Relaxed structures: Fm-3m Au(100) on Fm-3m SrSe(100)

9 cells of Au(100) on 4 of SrSe(100), with [01-1] along [011]; the film is strained by +1.4% and +1.4% in the plane and −2.4% along its normal. The learned potential PET-MAD placed the film on the substrate, for up to three pairs of terminations. DFT then relaxed up to 6 Å on each side of the interface, with the rest of the substrate held and the rest of the film rigid, and the same atoms of each slab alone.

The interface (Au54Se24Sr24), relaxed in r2SCAN+rVV10:
102
Lattice="8.8405 0 0 0 8.8405 0 0 0 43.2" pbc="T T F"
Se 0.001 0.004 7.408
Se 4.421 0.004 7.408
Se 0.001 4.425 7.408
Se 4.421 4.425 7.408
Sr 2.212 2.214 7.49
Sr 6.632 2.214 7.49
Sr 2.212 6.634 7.49
Sr 6.632 6.634 7.49
Sr 0.005 0.005 10.527
Sr 4.425 0.005 10.527
Sr 0.005 4.425 10.527
Sr 4.425 4.425 10.527
Se 2.211 2.214 10.553
Se 6.631 2.214 10.553
Se 2.211 6.634 10.553
Se 6.631 6.634 10.553
Se 0 0 13.663
Se 4.42 0 13.663
Sr 2.21 2.21 13.663
Sr 6.63 2.21 13.663
Se 0 4.42 13.663
Se 4.42 4.42 13.663
Sr 2.21 6.63 13.663
Sr 6.63 6.63 13.663
Sr 0 0 16.789
Sr 4.42 0 16.789
Se 2.21 2.21 16.789
Se 6.63 2.21 16.789
Sr 0 4.42 16.789
Sr 4.42 4.42 16.789
Se 2.21 6.63 16.789
Se 6.63 6.63 16.789
Se 4.416 0.003 19.917
Se 8.836 0.003 19.949
Sr 2.209 2.216 19.899
Sr 6.623 2.217 19.901
Se 4.415 4.423 19.884
Se 8.836 4.423 19.917
Sr 2.208 6.631 19.897
Sr 6.623 6.63 19.899
Se 2.217 2.231 22.994
Se 6.605 2.233 23
Sr 4.41 4.428 23
Se 2.215 6.623 22.99
Se 6.607 6.62 22.996
Sr 4.412 0.004 23.071
Sr 8.832 0.006 23.121
Sr 8.834 4.426 23.071
Au 2.828 2.885 25.521
Au 5.95 2.881 25.525
Au 2.831 6.001 25.519
Au 5.949 6.004 25.522
Au 2.918 0.024 25.939
Au 5.857 0.023 25.946
Au 8.808 2.977 25.945
Au 8.809 5.915 25.94
Au 8.807 0.026 26.122
Au 4.39 4.443 27.332
Au 4.386 1.647 27.704
Au 1.594 4.446 27.7
Au 7.186 4.446 27.704
Au 4.386 7.239 27.7
Au 1.509 1.565 27.846
Au 7.267 1.565 27.849
Au 1.509 7.324 27.844
Au 7.268 7.324 27.847
Au 2.953 0.025 29.739
Au 5.821 0.025 29.739
Au 8.809 3.012 29.739
Au 8.809 5.88 29.739
Au 8.808 0.025 29.757
Au 2.948 3.007 29.754
Au 5.826 3.006 29.755
Au 2.948 5.885 29.754
Au 5.826 5.885 29.755
Au 1.44 1.498 31.731
Au 4.387 1.498 31.731
Au 7.334 1.498 31.731
Au 1.44 4.445 31.731
Au 4.387 4.445 31.731
Au 7.334 4.445 31.731
Au 1.44 7.392 31.731
Au 4.387 7.392 31.731
Au 7.334 7.392 31.731
Au 2.911 0.019 33.752
Au 5.858 0.019 33.752
Au 8.805 0.019 33.752
Au 2.911 2.966 33.752
Au 5.858 2.966 33.752
Au 8.805 2.966 33.752
Au 2.911 5.912 33.752
Au 5.858 5.912 33.752
Au 8.805 5.912 33.752
Au 1.44 1.493 35.733
Au 4.386 1.493 35.733
Au 7.333 1.493 35.733
Au 1.44 4.44 35.733
Au 4.386 4.44 35.733
Au 7.333 4.44 35.733
Au 1.44 7.387 35.733
Au 4.386 7.387 35.733
Au 7.333 7.387 35.733

The strained slab of Fm-3m Au(100) alone (Au54), relaxed in r2SCAN+rVV10:
54
Lattice="8.8405 0 0 0 8.8405 0 0 0 23.04" pbc="T T F"
Au 2.912 0.031 6.627
Au 5.859 0.031 6.627
Au 8.806 0.031 6.627
Au 2.912 2.978 6.628
Au 5.859 2.978 6.628
Au 8.806 2.977 6.627
Au 2.912 5.925 6.628
Au 5.859 5.925 6.628
Au 8.806 5.925 6.627
Au 1.438 1.504 8.56
Au 4.385 1.504 8.56
Au 7.332 1.504 8.56
Au 1.438 4.451 8.56
Au 4.385 4.451 8.56
Au 7.332 4.451 8.56
Au 1.438 7.398 8.56
Au 4.385 7.398 8.56
Au 7.332 7.398 8.56
Au 2.91 0.031 10.544
Au 5.857 0.031 10.544
Au 8.804 0.031 10.544
Au 2.91 2.978 10.544
Au 5.857 2.978 10.544
Au 8.804 2.978 10.544
Au 2.91 5.925 10.544
Au 5.857 5.925 10.544
Au 8.804 5.925 10.544
Au 1.436 1.504 12.524
Au 4.383 1.504 12.524
Au 7.329 1.504 12.524
Au 1.436 4.451 12.524
Au 4.383 4.451 12.524
Au 7.329 4.451 12.524
Au 1.436 7.398 12.524
Au 4.383 7.398 12.524
Au 7.329 7.398 12.524
Au 2.907 0.025 14.544
Au 5.854 0.025 14.544
Au 8.8 0.025 14.544
Au 2.907 2.971 14.544
Au 5.854 2.971 14.544
Au 8.8 2.971 14.544
Au 2.907 5.918 14.544
Au 5.854 5.918 14.544
Au 8.8 5.918 14.544
Au 1.435 1.499 16.525
Au 4.382 1.499 16.525
Au 7.329 1.499 16.525
Au 1.435 4.446 16.525
Au 4.382 4.446 16.525
Au 7.329 4.446 16.525
Au 1.435 7.393 16.525
Au 4.382 7.393 16.525
Au 7.329 7.393 16.525
